Relaxed structures: P6/mmm BaAg5(11-21) on P6/mmm ScB2(11-20)

2 cells of BaAg5(11-21) on 6 of ScB2(11-20), with [1-100] along [0001]; the film is strained by +5.0% and +0.9% in the plane and −2.4% along its normal. The learned potential PET-MAD placed the film on the substrate, for up to three pairs of terminations. DFT then relaxed up to 6 Å on each side of the interface, with the rest of the substrate held and the rest of the film rigid, and the same atoms of each slab alone.

The interface (50 Ag, 96 B, 10 Ba and 48 Sc atoms), relaxed in r2SCAN+rVV10:
204
Lattice="10.5886 0 0 0 10.8887 0 0 0 38.4" pbc="T T F"
Sc 0.003 2.72 7.517
Sc 3.533 2.72 7.517
Sc 7.062 2.72 7.517
Sc 0.003 8.165 7.517
Sc 3.533 8.165 7.517
Sc 7.062 8.165 7.517
B 1.765 0.807 7.749
B 5.295 0.807 7.749
B 8.825 0.807 7.749
B 1.765 6.252 7.749
B 5.295 6.252 7.749
B 8.825 6.252 7.749
B 1.767 4.633 7.752
B 5.296 4.633 7.752
B 8.826 4.633 7.752
B 1.767 10.078 7.752
B 5.296 10.078 7.752
B 8.826 10.078 7.752
B 1.764 1.838 9.124
B 5.293 1.838 9.124
B 8.823 1.838 9.124
B 1.765 3.604 9.122
B 5.295 3.604 9.122
B 8.824 3.604 9.122
B 1.764 7.283 9.124
B 5.293 7.283 9.124
B 8.823 7.283 9.124
B 1.765 9.048 9.122
B 5.295 9.048 9.122
B 8.824 9.048 9.122
Sc 0.001 0.001 9.195
Sc 3.531 0.001 9.195
Sc 7.06 0.001 9.195
Sc 0.001 5.445 9.195
Sc 3.531 5.445 9.195
Sc 7.06 5.445 9.195
B 1.764 0.91 10.718
B 5.294 0.91 10.718
B 8.824 0.91 10.718
Sc 0.001 2.724 10.698
Sc 3.531 2.724 10.698
Sc 7.06 2.724 10.698
B 1.765 4.534 10.719
B 5.295 4.534 10.719
B 8.824 4.534 10.719
B 1.764 6.354 10.718
B 5.294 6.354 10.718
B 8.824 6.354 10.718
Sc 0.001 8.168 10.698
Sc 3.531 8.168 10.698
Sc 7.06 8.168 10.698
B 1.765 9.978 10.719
B 5.295 9.978 10.719
B 8.824 9.978 10.719
Sc 0 0 12.269
Sc 3.53 0 12.269
Sc 7.059 0 12.269
B 1.765 1.815 12.269
B 5.294 1.815 12.269
B 8.824 1.815 12.269
B 1.765 3.63 12.269
B 5.294 3.63 12.269
B 8.824 3.63 12.269
Sc 0 5.444 12.269
Sc 3.53 5.444 12.269
Sc 7.059 5.444 12.269
B 1.765 7.259 12.269
B 5.294 7.259 12.269
B 8.824 7.259 12.269
B 1.765 9.074 12.269
B 5.294 9.074 12.269
B 8.824 9.074 12.269
B 1.762 0.905 13.841
B 5.295 0.907 13.837
B 8.829 0.905 13.841
Sc 3.524 2.725 13.839
Sc 7.066 2.725 13.839
B 5.295 4.547 13.842
B 1.759 6.343 13.844
B 5.295 6.345 13.825
B 8.831 6.343 13.844
Sc 0.001 8.165 13.839
Sc 3.525 8.165 13.827
Sc 7.065 8.165 13.827
B 1.761 9.989 13.841
B 5.295 9.99 13.822
B 8.829 9.989 13.841
Sc 0.001 2.725 13.854
B 1.762 4.544 13.851
B 8.828 4.544 13.851
Sc 0.001 0.004 15.426
Sc 3.529 0.007 15.395
Sc 7.062 0.007 15.395
B 1.767 1.82 15.412
B 5.296 1.833 15.407
B 8.824 1.82 15.412
B 1.766 3.632 15.426
B 5.295 3.627 15.416
B 8.825 3.632 15.426
Sc 0.001 5.439 15.439
Sc 3.527 5.443 15.412
Sc 7.064 5.442 15.412
B 1.762 7.261 15.402
B 5.296 7.258 15.365
B 8.829 7.261 15.402
B 1.761 9.075 15.405
B 5.296 9.081 15.361
B 8.829 9.075 15.405
B 5.296 6.348 16.941
Sc 3.539 8.173 16.919
Sc 7.053 8.173 16.919
B 5.296 9.995 16.919
B 1.787 0.898 16.997
B 5.296 0.91 16.976
B 8.805 0.898 16.997
Sc 0.002 2.724 17.025
Sc 3.523 2.732 16.974
Sc 7.068 2.732 16.973
B 1.781 4.552 17.038
B 5.296 4.561 17.006
B 8.811 4.552 17.037
B 1.772 6.339 17.011
B 8.819 6.339 17.011
Sc 0.001 8.177 16.963
B 1.778 9.997 16.993
B 8.813 9.997 16.993
B 5.296 7.344 18.329
B 5.296 9.024 18.339
B 1.76 1.873 18.422
B 8.832 1.873 18.422
B 1.788 7.358 18.372
B 8.802 7.359 18.372
B 5.296 1.894 18.458
B 1.754 3.576 18.509
B 5.296 3.577 18.481
B 8.839 3.577 18.509
B 1.81 9.024 18.457
B 8.781 9.024 18.458
Sc 3.591 5.507 18.622
Sc 7.002 5.506 18.623
Sc 0.001 10.826 18.605
Sc 3.613 10.855 18.551
Sc 6.981 10.856 18.553
Sc 0.002 5.484 18.706
Ag 3.493 2.445 20.025
Ag 7.102 2.451 20.022
Ag 1.713 7.485 20.58
Ag 8.901 7.483 20.581
Ag 2.054 10.239 20.629
Ag 8.542 10.232 20.632
Ag 2.125 4.768 20.782
Ag 8.473 4.77 20.784
Ba 0.003 2.319 20.895
Ag 5.298 4.422 21.048
Ba 5.308 8.098 21.027
Ag 0.01 9.291 22.135
Ba 5.306 0.774 22.688
Ag 2.748 3.136 22.944
Ag 7.864 3.134 22.948
Ag 3.561 5.883 22.9
Ag 7.048 5.88 22.906
Ag 2.603 8.589 23.03
Ag 8.015 8.584 23.034
Ag 1.853 0.449 23.072
Ag 8.762 0.445 23.072
Ba 0.014 5.985 23.135
Ag 0.013 2.366 24.295
Ag 5.307 7.785 24.287
Ag 2.66 1.622 25.373
Ag 7.954 1.618 25.37
Ag 1.79 4.34 25.371
Ba 5.307 4.343 25.372
Ag 8.826 4.341 25.37
Ag 2.659 7.063 25.37
Ag 7.954 7.066 25.373
Ba 0.013 9.787 25.372
Ag 3.532 9.785 25.37
Ag 7.084 9.784 25.371
Ag 5.306 0.824 26.583
Ag 0.012 6.268 26.583
Ag 2.669 0.08 27.735
Ag 7.946 0.078 27.733
Ba 0.013 2.758 27.698
Ag 2.652 5.522 27.733
Ag 7.963 5.524 27.735
Ba 5.307 8.202 27.698
Ag 3.584 2.782 27.756
Ag 7.033 2.781 27.754
Ag 1.739 8.225 27.754
Ag 8.878 8.226 27.756
Ag 5.305 4.69 29.018
Ag 0.011 10.134 29.018
Ag 1.758 1.233 30.099
Ag 8.85 1.236 30.095
Ag 2.543 3.984 30.059
Ag 8.063 3.984 30.062
Ag 3.555 6.68 30.095
Ag 7.052 6.677 30.099
Ag 2.768 9.428 30.062
Ag 7.838 9.428 30.059
Ba 5.304 1.242 30.304
Ba 0.01 6.687 30.304
Ag 0.011 3.236 30.918
Ag 5.305 8.681 30.918

The strained slab of P6/mmm BaAg5(11-21) alone (50 Ag and 10 Ba atoms), relaxed in r2SCAN+rVV10:
60
Lattice="10.5886 0 0 0 10.8887 0 0 0 24" pbc="T T F"
Ba 0.047 2.204 6.78
Ba 5.341 7.649 6.78
Ag 3.563 2.085 6.946
Ag 7.12 2.085 6.946
Ag 1.825 7.529 6.946
Ag 8.857 7.529 6.946
Ag 2.723 4.873 7
Ag 7.959 4.874 7.001
Ag 2.665 10.319 7.001
Ag 8.017 10.318 7
Ag 5.342 4.05 8.07
Ag 0.048 9.494 8.07
Ba 5.342 0.557 9.247
Ba 0.047 6.001 9.247
Ag 1.736 0.593 9.301
Ag 8.948 0.593 9.3
Ag 2.69 3.304 9.297
Ag 7.994 3.303 9.297
Ag 3.654 6.037 9.3
Ag 7.03 6.037 9.301
Ag 2.7 8.748 9.297
Ag 7.984 8.748 9.297
Ag 0.047 2.558 10.434
Ag 5.342 8.003 10.434
Ag 2.694 1.742 11.67
Ag 7.988 1.739 11.666
Ag 1.824 4.46 11.667
Ba 5.341 4.463 11.669
Ag 8.86 4.461 11.667
Ag 2.693 7.183 11.666
Ag 7.988 7.187 11.67
Ba 0.047 9.908 11.669
Ag 3.566 9.905 11.667
Ag 7.118 9.905 11.667
Ag 5.34 0.944 12.879
Ag 0.046 6.389 12.879
Ag 2.703 0.2 14.031
Ag 7.981 0.199 14.029
Ba 0.047 2.878 13.994
Ag 2.686 5.643 14.029
Ag 7.997 5.644 14.031
Ba 5.341 8.323 13.994
Ag 3.618 2.902 14.052
Ag 7.067 2.901 14.05
Ag 1.773 8.345 14.05
Ag 8.912 8.346 14.052
Ag 5.339 4.81 15.315
Ag 0.045 10.255 15.315
Ag 1.792 1.353 16.396
Ag 8.884 1.356 16.391
Ag 2.577 4.104 16.356
Ag 8.097 4.104 16.358
Ag 3.59 6.8 16.391
Ag 7.086 6.798 16.396
Ag 2.802 9.549 16.358
Ag 7.872 9.548 16.356
Ba 5.338 1.363 16.601
Ba 0.044 6.807 16.601
Ag 0.045 3.357 17.214
Ag 5.339 8.801 17.214

The interface (50 Ag, 96 B, 10 Ba and 48 Sc atoms), relaxed in r2SCAN+rVV10:
204
Lattice="10.5886 0 0 0 10.8887 0 0 0 36" pbc="T T F"
Sc 0.003 2.72 6.568
Sc 3.533 2.72 6.568
Sc 7.062 2.72 6.568
Sc 0.003 8.165 6.568
Sc 3.533 8.165 6.568
Sc 7.062 8.165 6.568
B 1.765 0.807 6.799
B 5.295 0.807 6.799
B 8.825 0.807 6.799
B 1.767 4.633 6.802
B 5.296 4.633 6.802
B 8.826 4.633 6.802
B 1.765 6.252 6.799
B 5.295 6.252 6.799
B 8.825 6.252 6.799
B 1.767 10.078 6.802
B 5.296 10.078 6.802
B 8.826 10.078 6.802
Sc 0.001 0.001 8.245
Sc 3.531 0.001 8.245
Sc 7.06 0.001 8.245
B 1.764 1.838 8.174
B 5.293 1.838 8.174
B 8.823 1.838 8.174
B 1.765 3.604 8.172
B 5.295 3.604 8.172
B 8.824 3.604 8.172
Sc 0.001 5.445 8.245
Sc 3.531 5.445 8.245
Sc 7.06 5.445 8.245
B 1.764 7.283 8.174
B 5.293 7.283 8.174
B 8.823 7.283 8.174
B 1.765 9.048 8.172
B 5.295 9.048 8.172
B 8.824 9.048 8.172
Sc 0.001 2.724 9.749
Sc 3.531 2.724 9.749
Sc 7.06 2.724 9.749
Sc 0.001 8.168 9.749
Sc 3.531 8.168 9.749
Sc 7.06 8.168 9.749
B 1.764 0.91 9.768
B 5.294 0.91 9.768
B 8.824 0.91 9.768
B 1.765 4.534 9.77
B 5.295 4.534 9.77
B 8.824 4.534 9.77
B 1.764 6.354 9.768
B 5.294 6.354 9.768
B 8.824 6.354 9.768
B 1.765 9.978 9.77
B 5.295 9.978 9.77
B 8.824 9.978 9.77
Sc 0 0 11.319
Sc 3.53 0 11.319
Sc 7.059 0 11.319
B 1.765 1.815 11.319
B 5.294 1.815 11.319
B 8.824 1.815 11.319
B 1.765 3.63 11.319
B 5.294 3.63 11.319
B 8.824 3.63 11.319
Sc 0 5.444 11.319
Sc 3.53 5.444 11.319
Sc 7.059 5.444 11.319
B 1.765 7.259 11.319
B 5.294 7.259 11.319
B 8.824 7.259 11.319
B 1.765 9.074 11.319
B 5.294 9.074 11.319
B 8.824 9.074 11.319
B 1.765 0.902 12.877
B 5.297 0.898 12.889
B 8.82 0.898 12.889
Sc 3.535 2.724 12.88
Sc 7.059 2.72 12.887
Sc 10.583 2.724 12.881
B 1.764 4.544 12.876
B 5.3 4.542 12.894
B 8.818 4.542 12.895
B 1.764 6.345 12.888
B 5.3 6.343 12.901
B 8.818 6.343 12.902
Sc 3.532 8.163 12.886
Sc 7.059 8.161 12.897
Sc 10.585 8.163 12.887
B 1.764 9.985 12.887
B 5.296 9.981 12.887
B 8.822 9.981 12.888
B 1.764 1.815 14.421
B 5.297 1.812 14.449
B 1.764 3.629 14.418
B 1.764 9.064 14.448
Sc 3.529 10.885 14.45
B 8.822 1.812 14.451
B 5.302 3.628 14.454
B 8.816 3.628 14.455
Sc 3.537 5.442 14.46
Sc 7.059 5.45 14.495
Sc 10.58 5.442 14.461
B 1.764 7.265 14.45
B 5.297 7.257 14.474
B 8.821 7.257 14.474
B 5.294 9.065 14.452
B 8.824 9.065 14.453
Sc 0 10.886 14.451
Sc 7.059 10.877 14.463
B 1.765 0.905 15.991
B 5.291 0.872 16.029
B 8.826 0.873 16.033
Sc 3.538 2.717 15.988
Sc 7.061 2.715 15.998
Sc 10.578 2.717 15.99
B 1.765 4.545 15.982
B 1.764 6.33 16.023
Sc 3.542 8.166 16.008
Sc 10.574 8.166 16.011
B 1.764 9.997 16.026
B 5.275 9.98 16.028
B 8.843 9.981 16.03
B 5.303 4.544 16.067
B 8.815 4.544 16.07
B 5.284 6.339 16.096
B 8.833 6.339 16.097
Sc 7.059 8.156 16.072
B 1.764 1.889 17.405
B 1.765 3.554 17.369
B 5.28 1.855 17.464
B 8.841 1.856 17.478
B 5.276 3.532 17.472
B 8.843 3.534 17.479
B 1.764 7.323 17.455
B 1.763 8.991 17.455
B 5.288 9.024 17.477
B 8.83 9.023 17.48
Sc 0.061 0.046 17.62
Sc 3.469 0.045 17.619
Sc 0.01 5.394 17.621
Sc 3.516 5.392 17.621
B 5.299 7.323 17.575
B 8.817 7.324 17.578
Sc 7.058 10.848 17.595
Sc 7.058 5.42 17.788
Ag 7.043 2.338 18.911
Ag 3.515 8.537 19.08
Ag 0.017 8.568 19.109
Ag 1.762 6.296 19.622
Ag 4.886 3.594 19.777
Ag 9.17 3.623 19.786
Ag 4.909 0.709 19.886
Ag 9.18 0.723 19.876
Ag 4.784 6.291 19.9
Ag 9.332 6.312 19.899
Ba 7.05 8.721 19.974
Ba 1.715 2.936 20.147
Ag 1.804 10.443 20.309
Ag 7.053 5.298 21.145
Ag 4.345 9.981 22.094
Ag 9.75 9.979 22.075
Ag 4.258 4.652 22.227
Ag 9.816 4.655 22.236
Ag 3.806 1.812 22.275
Ag 10.253 1.807 22.286
Ba 7.033 2.105 22.353
Ag 5.221 7.298 22.393
Ag 8.866 7.302 22.397
Ba 1.749 7.629 22.373
Ag 1.744 3.807 23.52
Ag 7.041 9.328 23.504
Ba 1.745 0.424 24.641
Ag 5.264 0.422 24.639
Ag 8.816 0.421 24.64
Ag 4.391 3.147 24.642
Ag 9.685 3.144 24.638
Ag 3.522 5.865 24.64
Ba 7.039 5.868 24.641
Ag 10.558 5.866 24.639
Ag 4.391 8.588 24.638
Ag 9.686 8.592 24.642
Ag 7.037 2.331 25.866
Ag 1.743 7.776 25.866
Ag 4.411 1.604 27.017
Ag 9.666 1.604 27.015
Ba 1.744 4.324 27.023
Ag 5.329 4.311 27.001
Ag 8.75 4.309 26.999
Ag 4.372 7.048 27.015
Ag 9.705 7.048 27.017
Ag 0.035 9.755 27.001
Ag 3.455 9.754 26.999
Ba 7.038 9.768 27.023
Ag 1.738 0.838 28.234
Ag 7.032 6.282 28.234
Ag 4.387 0.031 29.327
Ag 9.674 0.026 29.323
Ag 4.38 5.471 29.323
Ag 9.681 5.475 29.327
Ag 0.008 2.821 29.357
Ag 3.467 2.815 29.36
Ag 5.302 8.266 29.357
Ag 8.761 8.259 29.36
Ba 7.035 2.692 29.52
Ba 1.741 8.136 29.52

The strained slab of P6/mmm BaAg5(11-21) alone (50 Ag and 10 Ba atoms), relaxed in r2SCAN+rVV10:
60
Lattice="10.5886 0 0 0 10.8887 0 0 0 24" pbc="T T F"
Ag 7.03 1.5 6.775
Ag 1.736 6.947 6.775
Ba 1.739 3.488 7.367
Ba 7.029 8.93 7.367
Ag 4.496 0.759 7.65
Ag 9.564 0.756 7.649
Ag 5.277 3.501 7.603
Ag 8.788 3.498 7.606
Ag 4.27 6.2 7.648
Ag 9.791 6.2 7.648
Ag 3.495 8.943 7.607
Ag 10.565 8.942 7.607
Ag 1.736 0.038 8.694
Ag 7.032 5.484 8.696
Ag 0.024 1.963 9.933
Ag 3.447 1.961 9.938
Ag 5.315 7.406 9.934
Ag 8.746 7.407 9.935
Ba 7.03 1.98 9.971
Ag 4.378 4.667 9.958
Ag 9.682 4.668 9.958
Ba 1.736 7.424 9.971
Ag 4.39 10.113 9.958
Ag 9.673 10.113 9.959
Ag 1.736 3.911 11.091
Ag 7.03 9.353 11.091
Ba 1.736 0.39 12.326
Ag 5.254 0.387 12.324
Ag 8.807 0.387 12.324
Ag 4.382 3.113 12.326
Ag 9.676 3.109 12.323
Ag 3.512 5.831 12.324
Ba 7.03 5.834 12.326
Ag 10.549 5.832 12.324
Ag 4.382 8.554 12.323
Ag 9.677 8.557 12.326
Ag 7.028 2.297 13.55
Ag 1.734 7.741 13.55
Ag 4.401 1.57 14.702
Ag 9.657 1.569 14.7
Ba 1.735 4.289 14.708
Ag 5.32 4.276 14.686
Ag 8.74 4.275 14.684
Ag 4.362 7.013 14.7
Ag 9.696 7.014 14.702
Ag 0.026 9.721 14.686
Ag 3.446 9.719 14.684
Ba 7.029 9.733 14.708
Ag 1.729 0.803 15.919
Ag 7.023 6.248 15.919
Ag 3.458 2.78 17.045
Ag 10.587 2.787 17.041
Ag 4.37 5.436 17.008
Ag 9.672 5.44 17.012
Ag 5.293 8.231 17.041
Ag 8.752 8.225 17.045
Ag 4.378 10.885 17.012
Ag 9.665 10.88 17.008
Ba 7.026 2.657 17.204
Ba 1.731 8.102 17.204
